Relaxed surfaces of Hg4CdTe5 (P21)

Miller indices refer to the conventional cell with roughly a = 12.2 Å, b = 7.5 Å, c = 16.5 Å, beta = 93.0°. A slab's termination, or an adsorbate's site, needn't be the most stable one. Unless it was free, the lattice is the bulk crystal's, which may come from another functional.

A (001) slab (4 Cd, 16 Hg and 20 Te atoms), relaxed in r2SCAN+rVV10:
40
Lattice="7.5336 0 0 0 12.0392 0 0 0 28.6668" pbc="T T F"
Te 0.895 6.5 7.039
Te 4.691 3.65 7.596
Hg 3.46 6.099 7.931
Hg 7.267 4.36 8.312
Te 0.872 10.824 8.421
Hg 0.307 8.196 9.197
Te 4.84 8.129 9.278
Hg 3.396 10.512 9.409
Hg 3.754 3.114 10.159
Te 0.94 2.875 10.321
Hg 7.531 0.079 10.689
Te 4.718 0.446 10.85
Te 1.004 7.314 11.776
Cd 3.842 7.262 11.776
Cd 0.055 4.694 12.265
Te 4.759 4.66 12.312
Hg 3.79 11.532 13.337
Te 0.959 11.633 13.284
Hg 0.035 9.041 13.822
Te 4.746 8.941 13.85
Hg 3.802 3.819 14.844
Te 0.979 3.92 14.817
Hg 0.023 1.329 15.33
Te 4.726 1.228 15.383
Te 0.993 8.2 16.355
Cd 3.822 8.167 16.402
Te 4.771 5.546 16.89
Cd 0.075 5.598 16.89
Te 0.951 0.375 17.817
Hg 3.764 0.743 17.978
Te 4.707 9.986 18.346
Hg 7.521 9.747 18.507
Hg 7.163 2.349 19.257
Te 1.073 4.732 19.389
Hg 4.073 4.665 19.47
Te 4.639 2.036 20.246
Hg 3.5 8.501 20.355
Hg 7.227 6.761 20.736
Te 0.924 9.211 21.071
Te 4.662 6.361 21.628

A (100) slab (4 Cd, 16 Hg and 20 Te atoms), relaxed in r2SCAN+rVV10:
40
Lattice="7.5336 0 0 0 16.544 0 0 0 26.2181" pbc="T T F"
Te 0.997 4.111 7.152
Te 4.685 6.868 7.788
Hg 3.634 4.333 8.067
Hg 7.277 6.223 8.424
Te 4.69 1.958 8.984
Te 0.922 11.71 9.167
Hg 7.279 2.831 9.277
Te 4.681 14.556 9.956
Hg 3.497 12.074 10.078
Hg 3.876 7.216 10.436
Te 1.026 7.394 10.607
Hg 7.246 13.747 10.551
Te 4.776 9.851 11.209
Cd 0.075 10.007 11.225
Hg 4.007 2.777 11.559
Te 1.083 2.879 11.718
Cd 0.116 5.447 12.428
Te 4.802 5.382 12.381
Hg 3.785 14.857 12.588
Te 0.959 15.051 12.684
Te 4.726 0.895 13.534
Hg 0.018 1.089 13.63
Cd 3.883 10.499 13.79
Te 1.035 10.564 13.837
Te 4.85 13.068 14.5
Hg 0.24 13.17 14.659
Cd 3.842 5.939 14.993
Te 1.009 6.095 15.009
Te 4.793 8.553 15.612
Hg 3.479 2.2 15.667
Hg 0.109 8.73 15.783
Hg 7.264 3.873 16.14
Te 0.914 1.39 16.262
Hg 3.512 13.116 16.941
Te 4.689 4.237 17.051
Te 0.923 13.988 17.234
Hg 3.51 9.724 17.794
Hg 7.401 11.613 18.152
Te 0.919 9.078 18.43
Te 4.764 11.835 19.066

A (110) slab (8 Cd, 32 Hg and 40 Te atoms), relaxed in r2SCAN+rVV10 with the first 27 atoms held:
80
Lattice="14.202 0 0 -0.6961 16.5293 0 0 0 27.0981" pbc="T T F"
Hg 7.04 2.401 11.65
Te 11.643 3.341 11.748
Hg 0.229 3.438 11.836
Te 5.2 4.414 12.056
Te 12.364 7.899 12.219
Cd 7.259 6.293 12.351
Hg 0.85 7.29 12.76
Te 6.109 8.839 12.773
Cd 8.005 10.916 12.938
Te 13.301 12.326 12.891
Te 6.74 13.394 13.388
Hg 8.96 15.118 13.524
Hg 2.019 11.908 13.574
Te 8.224 1.188 13.847
Te 1.212 4.816 14.032
Hg 10.175 3.164 14.299
Te 8.983 5.728 14.518
Te 1.843 9.302 14.546
Hg 4.068 4.134 14.625
Hg 10.933 7.783 14.648
Hg 11.48 12.481 15.04
Te 2.533 14.204 15.005
Hg 4.548 8.83 15.124
Te 9.701 10.307 15.09
Te 3.881 1.522 15.519
Te 10.697 15.052 15.697
Hg 5.083 13.439 15.828
Te 12.243 1.351 7.236
Te 5.107 5.64 7.416
Te 12.879 6.058 7.948
Te 5.705 9.184 8.005
Hg 13.727 3.428 8.153
Hg 6.131 11.795 8.189
Hg 6.884 3.929 8.365
Te 13.449 10.343 8.4
Te 6.563 14.378 8.751
Hg 0.448 7.881 9.039
Hg 0.458 12.65 9.064
Te 7.97 1.62 9.207
Hg 3.408 4.572 9.22
Hg 10.818 1.956 9.409
Hg 8.057 8.708 9.406
Te 0.796 15.226 9.602
Te 1.738 2.525 9.763
Te 8.742 6.123 9.93
Hg 8.933 13.563 10.034
Cd 11.522 5.879 10.405
Te 9.514 10.882 10.519
Te 2.592 7.178 10.567
Hg 4.355 9.396 10.577
Te 3.007 11.817 10.899
Cd 12.376 10.467 11.005
Hg 5.26 13.355 11.037
Te 10.332 15.664 11.124
Hg 12.904 14.59 11.215
Hg 6.638 1.435 16.223
Te 12.141 2.367 16.215
Hg 13.753 4.65 16.346
Te 4.739 6.266 16.354
Te 12.869 7.336 16.696
Te 5.52 10.824 16.873
Cd 7.5 5.771 16.951
Hg 0.518 9.75 17.01
Hg 1.116 13.208 17.119
Hg 2.601 2.806 17.424
Te 6.604 15.376 17.369
Hg 9.895 2.85 17.534
Te 13 11.853 17.533
Cd 8.318 10.299 17.625
Hg 9.486 13.725 17.692
Hg 10.622 7.463 18.08
Cd 2.682 6.563 18.187
Te 7.405 3.243 18.3
Cd 3.493 10.883 18.74
Hg 4.57 14.525 18.819
Te 1.078 4.371 18.881
Te 8.15 7.707 18.921
Te 1.799 8.835 19.414
Te 8.839 12.1 19.631
Te 2.451 13.28 19.766

A (101) slab (8 Cd, 32 Hg and 40 Te atoms), relaxed in r2SCAN+rVV10 with the first 56 atoms held:
80
Lattice="7.5336 0 0 0 20.9384 0 0 0 36.6754" pbc="T T F"
Te 4.82 8.11 11.84
Hg 3.789 1.067 11.87
Te 0.968 1.156 11.899
Hg 0.231 8.264 11.861
Cd 3.823 5.612 12.684
Te 0.991 5.666 12.704
Hg 7.181 17.577 13.373
Te 0.87 10.453 13.462
Te 4.637 16.635 13.712
Hg 3.414 9.511 13.802
Cd 0.056 0.537 14.491
Te 4.758 0.484 14.471
Te 4.735 4.993 15.276
Hg 0.022 5.082 15.304
Hg 3.998 18.824 15.314
Te 1.053 18.978 15.334
Hg 7.515 9.326 15.813
Cd 3.824 2.493 16.225
Te 0.993 2.562 16.194
Te 4.722 9.593 16.245
Te 4.64 14.062 16.691
Hg 3.782 7.044 16.942
Te 0.956 7.043 17.08
Hg 7.2 13.827 17.652
Te 0.942 11.388 17.811
Hg 7.485 18.801 17.918
Hg 3.725 11.804 18.002
Te 4.694 18.402 18.008
Hg 7.492 1.74 18.673
Te 0.927 16.081 18.668
Hg 3.718 15.681 18.757
Te 4.709 2.156 18.864
Hg 3.433 20.655 19.023
Te 4.723 6.501 19.595
Hg 0.015 6.5 19.734
Te 0.873 20.42 19.985
Te 0.955 3.951 20.43
Te 4.76 10.982 20.482
Cd 0.057 11.051 20.45
Hg 3.748 4.218 20.862
Te 4.82 15.504 21.341
Hg 3.789 8.462 21.371
Te 0.968 8.551 21.399
Hg 0.231 15.659 21.362
Cd 3.823 13.007 22.185
Te 0.991 13.06 22.205
Hg 7.181 4.033 22.874
Te 0.87 17.848 22.963
Te 4.637 3.091 23.213
Hg 3.414 16.905 23.302
Cd 0.056 7.932 23.992
Te 4.758 7.878 23.971
Hg 3.998 5.28 24.814
Te 1.053 5.434 24.835
Te 4.735 12.388 24.777
Hg 0.022 12.477 24.805
Te 4.703 6.611 7.384
Te 0.836 3.874 8.213
Hg 7.324 6.418 8.362
Hg 3.424 4.575 8.747
Te 0.829 8.835 9.163
Hg 3.413 7.986 9.418
Te 4.603 20.089 9.955
Hg 7.207 19.879 10.76
Cd 0.084 3.666 10.903
Te 0.964 17.444 10.939
Te 4.768 3.572 10.995
Hg 3.607 18.134 11.626
Hg 7.374 16.348 25.05
Te 1.001 9.972 25.681
Te 4.731 17.039 25.737
Cd 3.851 9.878 25.772
Hg 3.441 14.603 25.916
Te 0.836 14.393 26.72
Hg 7.179 5.558 27.258
Te 4.596 4.708 27.512
Hg 7.191 8.969 27.929
Hg 3.558 7.126 28.313
Te 4.603 9.67 28.463
Te 0.936 6.933 29.291

A (101) slab (12 Cd, 48 Hg and 60 Te atoms), relaxed in r2SCAN+rVV10 with the first 56 atoms held:
120
Lattice="7.5336 0 0 0 20.9384 0 0 0 46.1761" pbc="T T F"
Te 4.64 14.062 16.691
Hg 3.782 7.044 16.942
Te 0.956 7.043 17.08
Hg 7.2 13.827 17.652
Te 0.942 11.388 17.811
Hg 7.485 18.801 17.918
Hg 3.725 11.804 18.002
Te 4.694 18.402 18.008
Hg 7.492 1.74 18.673
Te 0.927 16.081 18.668
Hg 3.718 15.681 18.757
Te 4.709 2.156 18.864
Hg 3.433 20.655 19.023
Te 4.723 6.501 19.595
Hg 0.015 6.5 19.734
Te 0.873 20.42 19.985
Te 0.955 3.951 20.43
Te 4.76 10.982 20.482
Cd 0.057 11.051 20.45
Hg 3.748 4.218 20.862
Te 4.82 15.504 21.341
Hg 3.789 8.462 21.371
Te 0.968 8.551 21.399
Hg 0.231 15.659 21.362
Cd 3.823 13.007 22.185
Te 0.991 13.06 22.205
Hg 7.181 4.033 22.874
Te 0.87 17.848 22.963
Te 4.637 3.091 23.213
Hg 3.414 16.905 23.302
Cd 0.056 7.932 23.992
Te 4.758 7.878 23.971
Hg 3.998 5.28 24.814
Te 1.053 5.434 24.835
Te 4.735 12.388 24.777
Hg 0.022 12.477 24.805
Hg 7.515 16.72 25.314
Cd 3.824 9.887 25.726
Te 0.993 9.957 25.694
Te 4.722 16.988 25.746
Te 4.64 0.518 26.191
Hg 3.782 14.438 26.442
Te 0.956 14.437 26.581
Hg 7.2 0.283 27.153
Te 0.942 18.782 27.312
Hg 7.485 5.257 27.419
Te 4.694 4.858 27.509
Hg 3.725 19.199 27.503
Te 0.927 2.537 28.168
Hg 7.492 9.134 28.174
Hg 3.718 2.137 28.258
Te 4.709 9.551 28.365
Hg 3.433 7.111 28.524
Te 4.723 13.896 29.096
Hg 0.015 13.895 29.235
Te 0.873 6.876 29.485
Te 4.704 6.542 7.406
Te 0.857 3.818 8.178
Hg 7.339 6.361 8.337
Hg 3.444 4.497 8.779
Te 0.854 8.776 9.138
Hg 3.44 7.927 9.453
Te 4.652 20 9.848
Hg 7.242 19.83 10.745
Cd 0.048 3.598 10.847
Te 0.957 17.367 10.933
Te 4.752 3.465 11.024
Hg 3.597 18.086 11.531
Hg 3.848 0.85 11.829
Hg 0.312 8.157 11.823
Te 0.999 1.105 11.852
Te 4.838 8.077 11.868
Te 1.002 5.562 12.674
Cd 3.849 5.556 12.685
Te 0.864 10.38 13.428
Hg 7.23 17.54 13.403
Te 4.641 16.665 13.653
Hg 3.402 9.454 13.823
Cd 0.079 0.544 14.455
Te 4.774 0.471 14.472
Te 4.748 4.99 15.287
Hg 0.04 5.078 15.303
Hg 4.008 18.809 15.319
Te 1.066 18.988 15.35
Hg 7.509 9.335 15.815
Te 0.996 2.55 16.189
Cd 3.826 2.489 16.219
Te 4.721 9.593 16.256
Te 0.955 11.345 29.92
Cd 0.059 18.449 29.957
Te 4.763 18.389 29.987
Hg 3.742 11.604 30.361
Te 4.832 1.95 30.826
Hg 0.242 2.13 30.857
Te 0.981 15.948 30.889
Hg 3.807 15.861 30.873
Cd 3.845 20.395 31.721
Te 1.007 20.468 31.704
Hg 7.169 11.484 32.353
Te 0.875 4.273 32.523
Te 4.631 10.559 32.748
Hg 3.463 3.398 32.773
Cd 0.082 15.382 33.491
Te 4.769 15.376 33.502
Te 1.071 12.862 34.308
Te 4.766 19.833 34.324
Hg 0.081 20.088 34.347
Hg 4.079 12.781 34.353
Hg 7.363 2.852 34.645
Te 4.724 3.572 35.243
Te 0.986 17.473 35.152
Cd 3.815 17.34 35.329
Hg 3.476 1.109 35.431
Te 0.885 0.939 36.328
Hg 7.207 13.012 36.723
Te 4.621 12.163 37.039
Hg 7.21 16.441 37.397
Hg 3.572 14.578 37.84
Te 4.623 17.12 37.998
Te 0.937 14.397 38.77

A (110) slab (8 Cd, 32 Hg and 40 Te atoms), relaxed in r2SCAN+rVV10 with the first 28 atoms held:
80
Lattice="14.202 0 0 -0.6961 16.5293 0 0 0 27.0125" pbc="T T F"
Hg 12.814 14.396 11.186
Hg 7.04 2.401 11.7
Te 11.643 3.341 11.798
Hg 0.229 3.438 11.886
Te 5.2 4.414 12.106
Te 12.364 7.899 12.269
Cd 7.259 6.293 12.401
Hg 0.85 7.29 12.81
Te 6.109 8.839 12.823
Te 13.301 12.326 12.941
Cd 8.005 10.916 12.988
Te 6.74 13.394 13.438
Hg 2.019 11.908 13.624
Hg 8.96 15.118 13.574
Te 8.224 1.188 13.897
Te 1.212 4.816 14.082
Hg 10.175 3.164 14.35
Te 8.983 5.728 14.568
Te 1.843 9.302 14.596
Hg 4.068 4.134 14.675
Hg 10.933 7.783 14.698
Te 9.701 10.307 15.14
Hg 11.48 12.481 15.09
Te 2.533 14.204 15.055
Hg 4.548 8.83 15.174
Te 3.881 1.522 15.569
Te 10.697 15.052 15.747
Hg 5.083 13.439 15.878
Te 12.305 1.636 7.297
Te 5.09 5.511 7.356
Te 12.639 6.172 7.911
Te 5.721 9.074 7.927
Hg 6.061 11.701 8.149
Hg 6.933 3.905 8.348
Hg 14.074 0.028 8.437
Hg 13.928 3.852 8.374
Te 13.349 10.581 8.413
Te 6.504 14.309 8.616
Hg 0.212 8.064 8.926
Te 7.969 1.572 9.207
Hg 8.069 8.682 9.388
Hg 0.948 12.333 9.383
Hg 10.747 1.822 9.634
Hg 3.638 4.852 9.578
Te 1.804 2.709 9.744
Te 0.968 15.124 9.784
Te 8.691 6.083 9.946
Hg 8.871 13.489 9.895
Te 2.376 7.327 10.434
Cd 11.448 5.907 10.503
Hg 4.505 9.191 10.545
Te 9.471 10.852 10.512
Te 3.197 11.737 10.963
Te 10.32 15.569 10.982
Cd 12.319 10.472 11.086
Hg 5.402 13.439 11.062
Te 12.192 2.384 16.191
Te 4.806 6.254 16.339
Hg 6.677 1.093 16.412
Hg 13.662 4.735 16.489
Te 12.919 7.438 16.709
Te 5.597 10.795 16.846
Cd 7.538 5.732 17.065
Hg 0.647 9.902 17.217
Hg 2.596 2.804 17.468
Te 13.066 11.947 17.478
Hg 1.324 13.247 17.525
Hg 9.939 2.789 17.55
Hg 8.751 14.09 17.614
Cd 8.292 10.361 17.735
Te 6.214 15.207 17.726
Hg 10.668 7.529 18.106
Cd 2.75 6.59 18.188
Te 7.457 3.181 18.315
Te 1.113 4.428 18.905
Cd 3.65 11.105 18.865
Te 8.2 7.718 18.968
Te 9.551 12.154 19.316
Te 2.033 8.893 19.436
Te 2.963 13.581 19.664

A (110) slab (12 Cd, 48 Hg and 60 Te atoms), relaxed in r2SCAN+rVV10 with the first 31 atoms held:
120
Lattice="14.202 0 0 -0.6961 16.5293 0 0 0 33.3965" pbc="T T F"
Hg 10.175 3.164 14.35
Te 8.983 5.728 14.568
Te 1.843 9.302 14.596
Hg 4.068 4.134 14.675
Hg 10.933 7.783 14.698
Te 9.701 10.307 15.14
Hg 11.48 12.481 15.09
Te 2.533 14.204 15.055
Hg 4.548 8.83 15.174
Te 3.881 1.522 15.569
Te 10.697 15.052 15.747
Hg 5.083 13.439 15.878
Hg 6.595 1.498 16.179
Hg 13.505 4.707 16.179
Te 12.048 2.37 16.254
Te 4.749 6.262 16.379
Cd 7.44 5.695 16.942
Te 12.647 7.269 16.86
Te 5.469 10.841 16.948
Hg 0.436 9.323 17.05
Te 13.278 11.755 17.373
Hg 1.447 13.192 17.351
Cd 8.184 10.318 17.531
Te 6.297 15.384 17.51
Hg 8.818 14.227 17.57
Hg 3.044 2.233 18.084
Te 7.647 3.172 18.182
Hg 10.434 3.269 18.27
Te 1.204 4.245 18.49
Te 8.368 7.731 18.653
Cd 3.263 6.124 18.785
Te 5.133 5.593 7.248
Te 12.363 1.676 7.298
Te 12.648 6.299 7.824
Te 5.667 9.177 7.897
Hg 6.024 11.797 8.185
Hg 6.959 3.981 8.266
Hg 13.941 3.976 8.267
Te 13.403 10.691 8.38
Hg 14.062 0.154 8.656
Te 6.48 14.385 8.716
Hg 0.236 8.151 8.9
Te 8.038 1.676 9.161
Hg 8.004 8.718 9.334
Hg 3.697 4.989 9.49
Hg 0.813 12.554 9.49
Hg 10.787 2.094 9.591
Te 1.843 2.833 9.594
Te 8.703 6.138 9.874
Hg 8.851 13.548 9.987
Te 0.854 15.258 10.142
Cd 11.465 5.957 10.407
Te 2.344 7.368 10.452
Hg 4.41 9.282 10.5
Te 9.411 10.881 10.504
Cd 12.226 10.436 10.961
Te 3.148 11.816 11
Te 10.288 15.678 11.006
Hg 5.396 13.439 11.162
Hg 12.65 14.401 11.522
Hg 7.041 2.488 11.641
Te 11.763 3.461 11.776
Hg 0.384 3.566 11.805
Te 5.162 4.454 12.034
Te 12.342 7.914 12.214
Cd 7.326 6.274 12.359
Te 6.071 8.809 12.734
Hg 0.818 7.327 12.883
Te 13.281 12.16 12.921
Cd 7.987 10.859 13.024
Te 6.852 13.417 13.467
Hg 9.009 15.298 13.587
Hg 2.057 11.902 13.694
Te 8.194 1.245 13.823
Te 1.231 4.831 14.075
Te 2.127 8.675 19.149
Hg 11.079 7.145 19.315
Te 9.357 12.146 19.286
Cd 3.91 10.865 19.388
Te 2.48 13.231 19.894
Hg 4.781 14.723 19.949
Hg 12.312 11.794 20.104
Te 4.175 0.988 20.273
Te 11.31 4.61 20.53
Hg 6.087 2.987 20.63
Hg 6.729 7.76 20.937
Hg -0.014 3.994 21.01
Te 4.928 5.569 21.009
Te 12.014 9.179 21.059
Hg 0.581 8.857 21.539
Te 5.61 10.226 21.507
Hg 7.706 12.251 21.622
Te 12.565 14.064 21.579
Te -0.01 1.286 21.764
Te 6.719 14.871 21.869
Te 8.048 2.18 22.575
Te 0.715 6.172 22.629
Hg 2.682 1.086 22.764
Hg 9.473 4.52 22.968
Te 8.801 7.226 22.978
Te 1.532 10.847 23.201
Hg 0.496 13.802 23.428
Cd 3.394 5.662 23.463
Hg 12.803 2.512 23.643
Hg 10.709 9.559 23.65
Hg 11.209 12.908 23.817
Hg 4.953 13.973 23.832
Hg 5.807 2.678 23.916
Cd 4.16 10.227 24.071
Te 8.833 11.547 24.098
Te 2.562 15.382 24.299
Hg 6.581 7.401 24.411
Cd 12.9 6.316 24.52
Te 3.357 3.143 24.739
Te 11.343 4.081 25.18
Cd -0.421 10.639 25.173
Te 4.145 7.631 25.354
Te 5.473 12.038 25.641
Te 13.113 13.226 25.836
Te 12.123 8.551 25.877

A (11-1) slab (8 Cd, 32 Hg and 40 Te atoms), relaxed in r2SCAN+rVV10 with the first 30 atoms held:
80
Lattice="14.202 0 0 -4.6924 17.5624 0 0 0 26.3957" pbc="T T F"
Te 6.7 15.907 11.027
Cd 3.263 6.531 11.094
Hg 11.055 7.609 11.114
Hg 7.484 13.273 11.35
Te 1.204 4.673 11.503
Te 7.647 3.562 11.606
Hg 10.434 3.684 11.653
Hg 1.087 14.452 11.736
Hg 3.044 2.651 11.856
Te -2.153 10.132 12.045
Te 5.705 11.266 12.187
Te 2.3 16.858 12.549
Hg 6.937 8.754 12.693
Hg 0.551 9.903 12.755
Hg 4.822 15.802 13.026
Te 11.418 5.766 13.197
Hg -2.549 14.758 13.199
Te 4.987 6.793 13.318
Te 1.473 12.421 13.677
Te 9.282 13.427 13.741
Hg 6.179 4.325 14.047
Hg 0.072 5.347 13.997
Te 4.228 2.319 14.344
Hg 10.642 11.044 14.325
Cd 4.188 12.146 14.41
Te 0.753 7.949 14.811
Te 8.65 9.061 14.893
Hg 0.968 17.343 14.988
Hg 9.509 6.427 15.191
Te 5.309 14.512 15.413
Te 9.115 4.878 7.327
Te 5.392 9.741 7.538
Te -1.058 11.23 7.652
Te 7.696 0.119 7.917
Hg 9.31 2.314 8.168
Te 12.089 7.421 8.44
Hg 1.027 12.567 8.485
Te 4.742 6.194 8.632
Hg 11.805 4.78 8.807
Cd 7.7 10.283 8.834
Hg 4.294 3.602 8.975
Hg 0.049 8.949 9.074
Te 9.086 12.641 9.112
Hg 4.623 16.122 9.344
Cd 7.404 5.525 9.444
Cd 4.337 10.945 9.708
Te 3.122 13.556 9.738
Te 3.892 1.049 9.772
Te 11.794 2.226 9.753
Hg -2.526 12.117 10.024
Hg 6.674 1.246 10.353
Te 8.369 8.016 10.45
Te 2.238 9.157 10.663
Te -1.459 14.716 10.703
Te -1.342 15.796 15.548
Cd 3.486 7.481 15.629
Te 0.049 3.19 15.769
Cd 0.151 13.486 15.91
Te 8.488 17.081 16.015
Te 7.965 4.362 16.156
Te 4.654 10.044 16.299
Hg 8.37 14.406 16.399
Hg 2.826 3.645 16.454
Cd -1.36 8.351 16.536
Te -1.591 11.174 16.502
Te 7.59 0.496 16.98
Hg 3.188 15.297 17.009
Hg 12.745 4.938 17.072
Hg 1.195 0.141 17.291
Hg 7.579 9.629 17.432
Hg 2.982 11.604 17.594
Hg 10.356 11.805 17.71
Hg 6.501 6.073 17.787
Te 3.647 5.836 17.854
Te 11.087 6.822 17.922
Hg 5.176 0.862 18.022
Te 7.911 12.467 18.347
Te 1.503 13.629 18.451
Te 2.807 1.532 18.928
Te 7.377 7.977 19.524

A (12-2) slab (16 Cd, 64 Hg and 80 Te atoms), relaxed in r2SCAN+rVV10 with the first 58 atoms held:
160
Lattice="18.1785 0 0 4.2098 24.8757 0 0 0 27.5379" pbc="T T F"
Hg 13.091 9.943 11.407
Hg 18.224 16.253 11.53
Hg 6.86 20.334 11.514
Te 10.187 2.044 11.644
Te 7.368 23.068 11.599
Hg 6.25 5.752 11.695
Hg 8.198 15.816 11.733
Hg 7.421 1.827 11.897
Te 15.286 8.225 11.93
Cd 14.319 5.571 12.025
Hg 18.581 11.526 12.258
Te 8.799 18.471 12.346
Te 15.536 22.535 12.282
Te 16.316 3.686 12.589
Te 4.815 8.012 12.564
Hg 15.425 0.793 12.681
Cd 12.799 21.961 12.687
Te 9.955 13.999 12.872
Te 16.744 18.221 12.882
Te 22.072 24.4 12.879
Hg 1.992 7.149 13.013
Hg 8.813 11.233 13.009
Hg 13.999 17.573 13.243
Te 5.72 3.51 13.263
Hg 21.014 21.862 13.324
Te 17.908 13.951 13.42
Te 11.151 9.746 13.477
Cd 10.144 7.128 13.579
Hg 3.175 17.711 13.619
Te 4.846 19.925 13.679
Hg 9.107 22.954 13.72
Te 11.536 24.258 13.68
Hg 15.255 13.132 13.818
Te 12.338 5.421 14.034
Hg 11.285 2.819 14.134
Te 19.145 9.525 14.12
Cd 16.43 8.842 14.446
Te 12.607 19.742 14.427
Te 2.248 4.844 14.549
Te 13.467 1.031 14.649
Hg 16.756 23.257 14.722
Hg 17.68 4.691 14.844
Hg 6.317 8.773 14.828
Te 6.825 11.506 14.913
Hg 7.654 4.254 15.047
Te 13.853 15.358 14.959
Hg 9.915 19.066 15.009
Hg 11.086 15.142 15.211
Te 18.952 21.54 15.244
Cd 17.985 18.886 15.339
Te 14.993 10.974 15.596
Hg 22.247 24.84 15.572
Te 8.255 6.909 15.66
Te 19.982 17 15.903
Te 8.481 21.326 15.878
Cd 12.255 10.399 16.001
Hg 19.091 14.108 15.995
Te 9.412 2.438 16.186
Te 8.959 3.745 7.129
Te 16.158 7.924 7.054
Hg 9.798 1.251 7.403
Te 9.875 17.508 7.686
Te 4.011 9.53 7.841
Te 15.193 23.781 7.773
Te 17.599 2.781 7.971
Te 10.798 14.255 8.095
Cd 14.052 6.98 8.32
Hg 11.549 11.67 8.36
Te 15.999 19.89 8.455
Hg 15.165 3.535 8.636
Hg 7.374 17.471 8.676
Hg 5.994 3.195 8.888
Te 5.421 5.764 8.868
Hg 2.9 7.318 8.949
Te 11.958 9.025 8.888
Hg 13.83 21.51 8.909
Te 17.216 15.53 8.975
Te 5.667 19.685 8.971
Te 6.986 0.706 9.19
Hg 8.429 13.423 9.213
Cd 15.251 17.399 9.4
Hg 16.837 8.774 9.543
Te 12.964 4.794 9.581
Te 18.383 11.123 9.578
Hg 9.834 3.965 9.675
Hg 16.399 13.039 9.849
Te 6.319 15.086 9.846
Cd 9.442 8.77 10.026
Te 14.168 0.74 10.121
Hg 3.932 18.071 10.141
Cd 10.564 18.661 10.097
Hg 5.15 9.406 10.239
Te 11.454 21.383 10.205
Hg 19.189 23.108 10.186
Hg 9.578 23.704 10.221
Hg 17.89 4.141 10.297
Te 7.74 10.903 10.37
Hg 15.673 24.664 10.417
Te 18.962 6.708 10.528
Hg 11.842 14.439 10.815
Te 12.865 17.069 10.756
Te 19.829 20.645 10.844
Cd 16.985 20.386 11.072
Te 9.013 6.297 11.156
Te 14.008 12.617 11.254
Te 2.845 16.031 11.453
Te 3.315 12.651 16.076
Te 16.139 6.648 16.182
Hg 5.556 20.592 16.319
Hg 12.52 24.68 16.264
Te 17.135 2.38 16.624
Hg 13.481 5.439 16.552
Te 9.433 16.836 16.596
Te 4.032 8.144 16.74
Te 14.802 23.052 16.783
Hg 2.035 10.288 16.882
Te 10.911 12.656 16.972
Cd 13.706 20.448 16.963
Hg 2.297 5.632 17.123
Hg 8.457 11.219 17.101
Te 15.846 18.535 17.192
Hg 14.366 1.468 17.32
Te 11.966 7.971 17.518
Hg 15.09 15.592 17.519
Te 5.723 18.045 17.516
Te 4.651 22.927 17.506
Cd 20.027 22.199 17.808
Hg 16.377 11.716 18.01
Te 10.319 24.715 18.045
Te 17.416 14.305 18.207
Cd 17.842 7.36 18.276
Hg 11.455 17.588 18.299
Hg 10.055 21.887 18.251
Hg 5.946 8.902 18.378
Hg 3.261 14.031 18.369
Hg 3.058 17.73 18.565
Hg 0.718 2.562 18.666
Te 13.433 3.778 18.674
Hg 9.391 7.315 18.652
Hg 17.84 19.331 18.738
Te 18.399 9.98 18.925
Cd 16.11 24.303 18.919
Hg 10.7 3.58 18.965
Hg 12.694 13.3 19.016
Cd 13.281 9.597 19.144
Hg 6.878 19.714 19.194
Te 12.031 20.186 19.156
Te 18.842 24.32 19.205
Hg 8.224 0.405 19.535
Te 1.215 5.444 19.55
Te 8.175 9.834 19.472
Te 13.241 15.927 19.627
Hg 6.658 23.789 19.602
Te 8.56 5.017 19.726
Te 20.135 20.101 19.748
Te 2.555 1.49 20.241
Te 14.478 11.606 20.333
Te 2.977 15.651 20.381
Te 8.077 21.629 20.532
Te 10.504 1.023 20.682

A (011) slab (8 Cd, 32 Hg and 40 Te atoms), relaxed in r2SCAN+rVV10 with the first 30 atoms held:
80
Lattice="12.0392 0 0 -0.8212 18.1599 0 0 0 27.609" pbc="T T F"
Te 10.042 1.789 11.335
Hg 11.205 4.281 11.494
Te 4.715 11.023 11.539
Hg 7.836 14.667 11.744
Hg 3.784 13.675 11.912
Te 9.209 12.298 12.065
Te 2.009 3.518 12.202
Cd 3.885 5.601 12.18
Te 6.503 4.752 12.819
Hg 8.197 7.026 12.791
Te 1.176 14.087 12.802
Hg 0.524 8.486 13.449
Te 5.651 15.195 13.37
Te 10.803 6.223 13.451
Hg 4.571 17.972 13.564
Hg 9.731 1.599 14.045
Te 3.098 7.55 14.069
Cd 4.764 9.821 14.102
Te 1.946 17.597 14.406
Hg 2.415 2.171 14.647
Te 7.351 8.93 14.726
Hg 8.803 11.335 14.686
Hg 1.487 12.165 14.722
Te 7.323 0.926 15.283
Te 11.547 10.316 15.317
Cd 6.454 3.605 15.408
Te 11.71 2.363 15.83
Hg 5.826 13.7 15.756
Hg 10.694 4.973 15.987
Te 3.895 11.672 16.042
Te 3.032 11.071 6.955
Te 2.97 2.544 7.247
Te 7.852 11.619 7.672
Cd 5.251 12.382 7.854
Te 11.426 12.974 8.086
Te 6.967 3.842 8.223
Hg 3.221 4.999 8.187
Hg 1.945 13.73 8.18
Hg 9.463 4.64 8.409
Hg 8.727 14.054 8.477
Te -0.123 5.493 8.876
Te 4.31 14.712 9.111
Cd 6.431 6.276 9.425
Hg 2.819 10.238 9.527
Te 3.793 7.133 9.688
Te 8.599 16.467 9.668
Hg 10.979 7.895 9.834
Hg 5.937 17.039 9.808
Hg 2.885 2.347 9.929
Te 8.21 8.244 10.208
Cd 7.323 10.996 10.423
Hg -0.213 12.805 10.814
Te 5.287 0.845 10.917
Hg 7.423 2.728 11.02
Te 0.458 9.853 10.952
Te 3.824 3.84 16.404
Te 8.385 13.183 16.698
Hg 2.978 6.7 16.799
Te 8.1 5.19 17.065
Hg 2.306 17.339 17.097
Cd 7.239 7.987 17.401
Te 0.256 6.918 17.503
Te 4.806 15.938 17.465
Te 9.281 16.786 17.801
Hg 11.356 10.084 18.416
Hg 6.95 17.893 18.433
Hg 11.545 0.805 18.5
Cd 4.153 2.064 18.504
Te 4.745 7.627 18.687
Hg 7.532 11.469 18.697
Hg 3.436 10.009 18.906
Hg 8.407 3.334 19.113
Hg -0.191 4.867 19.109
Hg 4.801 13.913 19.17
Te 8.953 9.129 19.279
Te 1.326 11.594 19.328
Te 2.192 0.292 19.372
Te 6.456 1.594 19.977
Te 10.807 2.846 20.444
Te 5.456 11.745 20.499
